Relaxed surfaces of Be2AsS2Cs3 (C2/m)

Miller indices refer to the conventional cell with roughly a = 19.2 Å, b = 5.8 Å, c = 10.0 Å, beta = 129.1°. A slab's termination, or an adsorbate's site, needn't be the most stable one. Unless it was free, the lattice is the bulk crystal's, which may come from another functional.

A (001) slab (4 As, 8 Be, 12 Cs and 8 S atoms), relaxed in r2SCAN+rVV10:
32
Lattice="5.7954 0 0 2.8977 9.754 0 0 0 30.0069" pbc="T T F"
Cs 2.898 4.833 7.792
Cs 5.795 1.222 8.976
Cs 5.795 8.419 9.008
As 5.795 4.82 9.674
S 2.898 2.356 9.964
S 2.898 7.287 9.999
Be 1.45 3.546 11.039
Be 4.346 3.546 11.039
Be 4.347 6.073 11.05
Be 7.244 6.073 11.05
S 5.795 2.312 12.091
S 5.795 7.298 12.122
As 2.898 4.803 12.434
Cs 2.898 1.19 13.121
Cs 2.898 8.342 13.169
Cs 5.795 4.798 14.206
Cs 5.795 1.464 15.801
Cs 5.795 7.674 16.838
Cs 2.898 5.072 16.886
As 2.898 1.46 17.573
S 5.795 3.951 17.916
S 2.898 8.718 17.885
Be 1.449 0.19 18.957
Be 4.347 0.19 18.957
Be 1.45 2.716 18.968
Be 4.346 2.716 18.968
S 2.898 3.906 20.043
S 5.795 8.73 20.008
As 5.795 1.442 20.333
Cs 5.795 5.04 21.031
Cs 2.898 7.597 20.999
Cs 2.898 1.43 22.215

A (10-1) slab (6 As, 12 Be, 18 Cs and 12 S atoms), relaxed in r2SCAN+rVV10:
48
Lattice="5.7954 0 0 0 15.2367 0 0 0 33.2055" pbc="T T F"
Cs 0 2.498 7.873
Cs 2.898 6.138 8.789
S 2.898 2.89 9.335
As 0 5.135 10.379
Be 1.45 3.332 10.862
Be 4.346 3.332 10.862
S 0 1.734 11.087
Cs 2.898 0.253 11.424
Cs 0 8.522 11.677
S 2.898 7.039 11.961
Be 1.447 5.46 12.218
Be 4.349 5.46 12.218
As 2.898 3.653 12.72
Cs 2.898 10.589 13.075
S 0 5.94 13.77
Cs 0 14.209 13.758
Cs 0 2.702 14.202
S 0 11.045 14.487
Cs 2.898 6.31 15.221
As 2.898 13.389 15.388
Be 1.446 11.609 16.002
Be 4.349 11.609 16.002
S 2.898 10.037 16.344
Cs 2.898 1.678 16.57
Cs 0 8.524 16.635
S 0 0.165 16.861
Be 1.452 13.83 17.204
Be 4.344 13.83 17.204
As 0 12.049 17.817
Cs 0 3.892 17.984
S 2.898 14.394 18.718
Cs 2.898 7.499 19.004
S 2.898 4.262 19.435
Cs 2.898 11.229 19.447
Cs 0 14.849 20.13
As 0 6.548 20.485
Be 1.451 4.742 20.988
Be 4.344 4.742 20.988
S 0 3.162 21.245
Cs 2.898 1.679 21.528
Cs 0 9.948 21.782
S 2.898 8.468 22.119
Be 1.448 6.87 22.343
Be 4.348 6.87 22.343
As 2.898 5.066 22.826
S 0 7.311 23.871
Cs 0 4.063 24.416
Cs 2.898 7.704 25.333

A (40-3) slab (8 As, 16 Be, 24 Cs and 16 S atoms), relaxed in r2SCAN+rVV10:
64
Lattice="5.7954 0 0 2.8977 22.5162 0 0 0 33.9933" pbc="T T F"
Cs 5.795 3.081 7.889
S 2.898 3.082 9.405
Cs 2.898 6.361 9.708
S 5.795 1.514 10.796
Cs 5.795 22.513 10.755
Be 1.45 3.117 10.994
Be 4.345 3.117 10.994
As 5.795 4.982 10.992
Cs 5.795 17.186 11.228
S 2.898 17.362 12.723
Cs 2.898 20.627 12.68
As 2.898 2.954 12.875
Be 1.447 4.825 12.853
Be 4.348 4.825 12.853
S 2.898 6.418 13.006
Cs 5.795 7.922 13.092
Cs 5.795 1.648 14.043
As 5.795 19.471 14.086
S 5.795 15.995 14.31
Be 4.344 17.598 14.307
Be 7.246 17.598 14.307
Cs 2.898 14.469 14.367
S 5.795 4.893 14.48
Cs 2.898 9.554 14.951
Cs 2.898 4.895 15.98
Be 4.351 19.499 15.959
Be 7.24 19.499 15.959
S 2.898 21.102 15.978
Cs 2.898 0.138 16.085
As 2.898 17.631 16.178
S 5.795 9.67 16.434
Cs 5.795 12.908 16.411
Cs 5.795 16.476 17.583
S 5.795 19.715 17.56
As 2.898 11.754 17.815
Cs 5.795 6.73 17.909
Cs 5.795 1.973 18.013
S 2.898 8.283 18.015
Be 1.445 9.886 18.035
Be 4.351 9.886 18.035
Cs 2.898 19.831 19.043
S 2.898 1.976 19.513
Cs 2.898 14.916 19.627
Be 4.344 11.787 19.686
Be 7.246 11.787 19.686
S 5.795 13.39 19.683
As 5.795 9.914 19.907
Cs 2.898 5.221 19.95
Cs 5.795 21.463 20.901
S 5.795 0.45 20.987
Be 1.45 2.043 21.141
Be 4.345 2.043 21.141
As 5.795 3.915 21.119
Cs 2.898 8.758 21.313
S 2.898 12.022 21.27
Cs 5.795 12.199 22.765
As 2.898 1.887 23.001
Be 1.448 3.752 22.999
Be 4.348 3.752 22.999
S 2.898 5.355 23.198
Cs 5.795 6.872 23.238
Cs 5.795 0.508 24.285
S 5.795 3.787 24.588
Cs 2.898 3.787 26.104

A (20-1) slab (4 As, 8 Be, 12 Cs and 8 S atoms), relaxed in r2SCAN+rVV10:
32
Lattice="5.7954 0 0 -2.8977 8.3007 0 0 0 33.2726" pbc="T T F"
Cs 0 6.676 7.956
S 2.898 6.126 9.365
Cs 2.898 2.836 9.574
S 0 4.259 10.174
Cs 0 0.705 10.769
Be -1.451 5.676 10.907
Be 1.451 5.676 10.907
As 0 7.441 11.553
As 2.898 4.899 12.62
Cs 0 3.307 13.284
Be -1.447 6.667 13.257
Be 1.447 6.667 13.257
S 2.898 8.098 13.968
Cs 2.898 1.189 14.696
S 0 6.165 14.811
Cs 2.898 5.655 16.21
Cs 0 2.646 17.063
S 2.898 2.136 18.462
Cs 0 7.112 18.576
S 0 0.203 19.305
Be 1.45 1.634 20.016
Be 4.345 1.634 20.016
Cs 2.898 4.994 19.988
As 0 3.402 20.652
As 2.898 0.859 21.719
Be 1.447 2.624 22.366
Be 4.349 2.624 22.366
Cs 2.898 7.595 22.504
S 2.898 4.042 23.098
Cs 0 5.465 23.699
S 0 2.174 23.908
Cs 2.898 1.625 25.317

A (201) slab (6 As, 12 Be, 18 Cs and 12 S atoms), relaxed in r2SCAN+rVV10 with the first 22 atoms held:
48
Lattice="5.7954 0 0 2.8977 17.6983 0 0 0 31.2863" pbc="T T F"
As 2.898 4.945 12.753
Cs 2.898 12.092 12.836
S 5.795 2.535 13.406
S 2.898 15.163 13.73
Cs 5.795 5.606 14.3
As 5.795 12.753 14.384
Cs 2.898 1.912 14.796
Cs 5.795 9.26 15.117
Be 4.348 14.443 15.148
Be 7.243 14.443 15.148
S 5.795 15.971 15.635
S 2.898 10.599 15.652
Be 4.345 12.126 16.139
Be 7.246 12.126 16.139
Cs 2.898 17.309 16.169
Cs 2.898 6.96 16.491
As 2.898 13.816 16.903
Cs 5.795 3.265 16.986
S 5.795 11.407 17.556
S 5.795 6.336 17.88
As 2.898 3.926 18.534
Cs 5.795 14.478 18.451
Cs 5.795 6.832 8.123
Cs 2.898 3.079 8.455
S 2.898 6.197 9.503
As 5.795 3.828 10.188
Be 1.45 5.532 10.945
Be 4.345 5.532 10.945
Cs 5.795 0.275 11.01
S 2.898 1.708 11.45
S 5.795 7.077 11.408
Be 1.452 3.233 11.953
Be 4.343 3.233 11.953
Cs 2.898 8.436 11.982
Cs 5.795 15.76 12.319
Cs 2.898 10.809 18.968
Cs 2.898 0.436 19.305
Be 1.452 5.638 19.333
Be 4.343 5.638 19.333
S 2.898 7.163 19.837
S 5.795 1.795 19.878
Be 1.45 3.339 20.341
Be 4.345 3.339 20.341
Cs 5.795 8.597 20.276
As 5.795 5.043 21.099
S 2.898 2.674 21.783
Cs 2.898 5.793 22.831
Cs 5.795 2.039 23.164

A (40-1) slab (6 As, 12 Be, 18 Cs and 12 S atoms), relaxed in r2SCAN+rVV10:
48
Lattice="5.7954 0 0 -2.8977 15.3137 0 0 0 33.8873" pbc="T T F"
Cs 2.898 14.853 7.86
Cs 2.898 3.608 8.755
S 2.898 0.336 9.155
S 0 2.349 9.594
Be 1.447 1.078 10.572
Be 4.348 1.078 10.572
Cs 0 12.98 10.981
As 2.898 14.76 11.502
As 2.898 2.154 12.12
Cs 0 3.941 12.428
Cs 2.898 6.543 12.948
Be 1.449 0.523 13.039
Be 4.347 0.523 13.039
Cs 0 10.596 14.033
S 0 14.5 13.964
S 0 7.285 14.275
S 0 1.294 14.453
S 2.898 9.313 14.827
Cs 2.898 13.297 14.853
Be -1.45 7.985 15.723
Be 1.45 7.985 15.723
Cs 2.898 1.929 15.896
Cs 0 4.592 16.099
As 2.898 6.314 16.585
As 0 9 17.302
Cs 2.898 10.721 17.788
Cs 0 13.385 17.991
Be 1.448 7.329 18.164
Be 4.347 7.329 18.164
Cs 0 2.017 19.034
S 0 6 19.061
S 2.898 14.02 19.434
S 2.898 8.028 19.612
S 2.898 0.813 19.923
Cs 2.898 4.718 19.855
Be -1.449 14.791 20.849
Be 1.449 14.791 20.849
Cs 0 8.771 20.94
Cs 2.898 11.372 21.459
As 0 13.16 21.767
As 0 0.553 22.386
Cs 2.898 2.334 22.907
Be -1.451 14.236 23.315
Be 1.451 14.236 23.315
S 2.898 12.965 24.293
S 0 14.978 24.732
Cs 0 11.706 25.132
Cs 0 0.46 26.027

A (100) slab (4 As, 8 Be, 12 Cs and 8 S atoms), relaxed in r2SCAN+rVV10:
32
Lattice="5.7954 0 0 0 9.7941 0 0 0 31.9835" pbc="T T F"
Cs 0 4.359 8.063
S 2.898 4.296 9.572
Cs 2.898 1.076 9.685
S 0 5.773 11.044
Cs 2.898 7.27 11.027
As 0 2.298 11.083
Be 1.449 4.166 11.168
Be 4.347 4.166 11.168
S 2.898 0.758 13.028
Be 1.45 2.372 12.96
Be 4.345 2.372 12.96
As 2.898 4.244 13.049
Cs 0 9.076 13.093
Cs 0 5.485 14.288
S 0 2.242 14.569
Cs 2.898 7.703 15.842
Cs 2.898 2.091 16.142
S 0 7.552 17.414
Cs 0 4.309 17.695
Cs 0 0.718 18.891
As 2.898 5.55 18.934
Be 1.45 7.422 19.023
Be 4.345 7.422 19.023
S 2.898 9.036 18.956
Be 1.449 5.628 20.816
Be 4.347 5.628 20.816
S 0 4.021 20.939
As 0 7.496 20.901
Cs 2.898 2.524 20.957
Cs 2.898 8.718 22.298
S 2.898 5.498 22.411
Cs 0 5.435 23.92

A (001) slab (6 As, 12 Be, 18 Cs and 12 S atoms), relaxed in r2SCAN+rVV10 with the first 18 atoms held:
48
Lattice="5.7954 0 0 2.8977 9.754 0 0 0 37.5374" pbc="T T F"
Cs 5.795 4.762 14.286
Cs 5.795 1.5 15.721
Cs 5.795 7.721 16.58
Cs 2.898 5.055 16.844
As 2.898 1.44 17.403
S 2.898 8.705 17.634
S 5.795 3.899 17.837
Be 1.447 0.126 18.724
Be 4.348 0.126 18.724
Be 1.45 2.644 18.813
Be 4.345 2.644 18.813
S 5.795 8.626 19.701
S 2.898 3.82 19.904
As 5.795 1.33 20.135
Cs 2.898 7.47 20.693
Cs 5.795 4.804 20.957
Cs 2.898 1.27 21.817
Cs 5.795 7.763 23.251
Cs 2.898 4.911 7.85
Cs 5.795 1.283 8.973
Cs 5.795 8.474 9.128
As 5.795 4.865 9.733
S 2.898 2.401 9.984
S 2.898 7.32 10.098
Be 1.449 3.57 11.078
Be 4.346 3.57 11.078
Be 4.347 6.091 11.133
Be 7.243 6.091 11.133
S 5.795 2.319 12.105
S 5.795 7.295 12.227
As 2.898 4.8 12.498
Cs 2.898 1.168 13.11
Cs 2.898 8.328 13.273
Cs 2.898 4.196 24.265
Cs 5.795 1.603 24.428
As 2.898 7.724 25.039
S 5.795 5.23 25.311
S 2.898 0.451 25.433
Be 4.347 6.434 26.404
Be 7.243 6.434 26.404
Be 4.346 8.955 26.46
Be 7.245 8.955 26.46
S 2.898 5.204 27.439
S 5.795 0.369 27.554
As 5.795 7.659 27.805
Cs 5.795 4.051 28.409
Cs 2.898 1.487 28.564
Cs 2.898 7.614 29.687
